Relaxed crystal structures

HfTiC (F-43m), relaxed in r2SCAN:
{"group": "F-43m", "cell": {"a": 8.969}, "sites": [["Ti", "16e", 0.3852, 0.3852, 0.3852], ["Hf", "16e", 0.8719, 0.8719, 0.8719], ["C", "16e", 0.622, 0.622, 0.622]]}

ScTiC (F-43m), relaxed in r2SCAN:
{"group": "F-43m", "cell": {"a": 9.025}, "sites": [["Ti", "16e", 0.385, 0.385, 0.385], ["Sc", "16e", 0.8705, 0.8705, 0.8705], ["C", "16e", 0.6183, 0.6183, 0.6183]]}

ScTiC (F-43m), relaxed in PBEsol:
{"group": "F-43m", "cell": {"a": 8.94}, "sites": [["Ti", "16e", 0.3844, 0.3844, 0.3844], ["Sc", "16e", 0.8709, 0.8709, 0.8709], ["C", "16e", 0.6186, 0.6186, 0.6186]]}

Sc3TiC2 (R-3m), relaxed in r2SCAN:
{"group": "R-3m", "cell": {"a": 6.478, "c": 16.3}, "sites": [["Sc", "18h", 0.161, -0.161, 0.082], ["Ti", "6c", 0, 0, 0.2287], ["C", "3a", 0, 0, 0], ["C", "9d", 0.5, 0, 0.5]]}

Sc3Ti13C8 (Pm-3m), relaxed in r2SCAN:
{"group": "Pm-3m", "cell": {"a": 8.724}, "sites": [["Sc", "6e", 0.254, 0, 0], ["Ti", "8g", 0.2627, 0.2627, 0.2627], ["Ti", "12h", 0.2615, 0.5, 0], ["Ti", "6f", 0.2435, 0.5, 0.5], ["C", "1a", 0, 0, 0], ["C", "3c", 0, 0.5, 0.5], ["C", "12j", 0.5, 0.2452, 0.2452]]}

Sc3Ti13C8 (R-3m), relaxed in r2SCAN:
{"group": "R-3m", "cell": {"a": 12.382, "c": 15.236}, "sites": [["Sc", "18h", -0.0845, 0.0845, 0.0859], ["Ti", "6c", 0, 0, 0.2432], ["Ti", "18h", 0.1691, -0.1691, 0.0941], ["Ti", "18h", 0.0872, -0.0872, 0.4193], ["Ti", "36i", 0.0126, 0.2583, 0.2501], ["C", "3a", 0, 0, 0], ["C", "18h", 0.0852, -0.0852, 0.1726], ["C", "9e", 0.5, 0, 0], ["C", "18g", 0.2497, 0, 0.5]]}

Mg3Ti13C8 (Pm-3m), relaxed in r2SCAN:
{"group": "Pm-3m", "cell": {"a": 8.647}, "sites": [["Mg", "6e", 0.2512, 0, 0], ["Ti", "8g", 0.2591, 0.2591, 0.2591], ["Ti", "12h", 0.2585, 0.5, 0], ["Ti", "6f", 0.2426, 0.5, 0.5], ["C", "1a", 0, 0, 0], ["C", "3c", 0, 0.5, 0.5], ["C", "12j", 0.5, 0.2447, 0.2447]]}

Lu3Ti13C8 (R-3m), relaxed in r2SCAN:
{"group": "R-3m", "cell": {"a": 12.512, "c": 15.416}, "sites": [["Lu", "18h", -0.0881, 0.0881, 0.0861], ["Ti", "6c", 0, 0, 0.2438], ["Ti", "18h", 0.1704, -0.1704, 0.096], ["Ti", "18h", 0.0869, -0.0869, 0.4198], ["Ti", "36i", 0.0157, 0.2608, 0.2507], ["C", "3a", 0, 0, 0], ["C", "18h", 0.086, -0.086, 0.1754], ["C", "9e", 0.5, 0, 0], ["C", "18g", 0.2487, 0, 0.5]]}

Sc3Ti13C8 (P-3m1), relaxed in r2SCAN:
{"group": "P-3m1", "cell": {"a": 3.104, "c": 39.679}, "sites": [["Sc", "1a", 0, 0, 0], ["Sc", "2d", "2/3", "1/3", 0.069], ["Ti", "2c", 0, 0, 0.1357], ["Ti", "2d", "1/3", "2/3", 0.1925], ["Ti", "2d", "2/3", "1/3", 0.2574], ["Ti", "2c", 0, 0, 0.3164], ["Ti", "2d", "1/3", "2/3", 0.3753], ["Ti", "2d", "2/3", "1/3", 0.4411], ["Ti", "1b", 0, 0, 0.5], ["C", "2d", "2/3", "1/3", 0.1638], ["C", "2d", "1/3", "2/3", 0.2839], ["C", "2d", "2/3", "1/3", 0.3488], ["C", "2d", "1/3", "2/3", 0.4675]]}

ScTiC (R-3m), relaxed in r2SCAN:
{"group": "R-3m", "cell": {"a": 3.203, "c": 31.035}, "sites": [["Sc", "6c", 0, 0, 0.3738], ["Ti", "6c", 0, 0, 0.1316], ["C", "3a", 0, 0, 0], ["C", "3b", 0, 0, 0.5]]}

Sc3TiC2 (P63/mmc), relaxed in r2SCAN:
{"group": "P6_3/mmc", "cell": {"a": 3.22, "c": 21.723}, "sites": [["Ti", "2a", 0, 0, 0], ["Sc", "2b", 0, 0, 0.25], ["Sc", "4f", "1/3", "2/3", 0.1131], ["C", "4f", "1/3", "2/3", 0.5576]]}

Sc3TiC2 (P-3m1), relaxed in r2SCAN:
{"group": "P-3m1", "cell": {"a": 3.262, "c": 32.02}, "sites": [["Ti", "1a", 0, 0, 0], ["Ti", "2d", "1/3", "2/3", 0.0703], ["Sc", "2d", "2/3", "1/3", 0.1583], ["Sc", "2c", 0, 0, 0.2359], ["Sc", "2d", "1/3", "2/3", 0.3326], ["Sc", "2d", "2/3", "1/3", 0.41], ["Sc", "1b", 0, 0, 0.5], ["C", "2d", "2/3", "1/3", 0.0402], ["C", "2d", "1/3", "2/3", 0.1975], ["C", "2c", 0, 0, 0.3715]]}

Sc3TiC2 (P-4m2), relaxed in r2SCAN:
{"group": "P-4m2", "cell": {"a": 6.541, "c": 9.232}, "sites": [["Ti", "4j", 0.2243, 0, 0.1102], ["Sc", "4j", 0.2607, 0, 0.6375], ["Sc", "4k", 0.2619, 0.5, 0.6214], ["Sc", "4k", 0.2345, 0.5, 0.1244], ["C", "4j", 0.2363, 0, 0.8845], ["C", "4k", 0.2493, 0.5, 0.3714]]}

Sc3TiC2 (R-3m), relaxed in r2SCAN:
{"group": "R-3m", "cell": {"a": 13.088, "c": 15.992}, "sites": [["Ti", "18h", -0.0731, 0.0731, 0.0811], ["Ti", "6c", 0, 0, 0.2314], ["Sc", "18h", 0.1637, -0.1637, 0.0878], ["Sc", "18h", 0.0886, -0.0886, 0.4184], ["Sc", "36i", 0.0062, 0.2503, 0.246], ["C", "3a", 0, 0, 0], ["C", "18h", 0.0779, -0.0779, 0.1626], ["C", "9e", 0.5, 0, 0], ["C", "18g", 0.2529, 0, 0.5]]}

Sc3TiC2 (Pmma), relaxed in r2SCAN:
{"group": "Pmma", "cell": {"a": 6.533, "b": 6.544, "c": 18.515}, "sites": [["Ti", "4k", 0.25, 0.217, 0.0014], ["Ti", "4i", 0.0235, 0, 0.1115], ["Sc", "4j", 0.0141, 0.5, 0.1151], ["Sc", "4k", 0.25, 0.2608, 0.2361], ["Sc", "4k", 0.25, 0.2609, 0.7562], ["Sc", "4j", 0.9872, 0.5, 0.3633], ["Sc", "4i", 0.9877, 0, 0.3759], ["Sc", "4k", 0.25, 0.2385, 0.5061], ["C", "2a", 0, 0, 0], ["C", "4k", 0.25, 0.2362, 0.1144], ["C", "4j", -0.0008, 0.5, 0.2397], ["C", "4k", 0.25, 0.2491, 0.6306], ["C", "2c", 0, 0, 0.5]]}
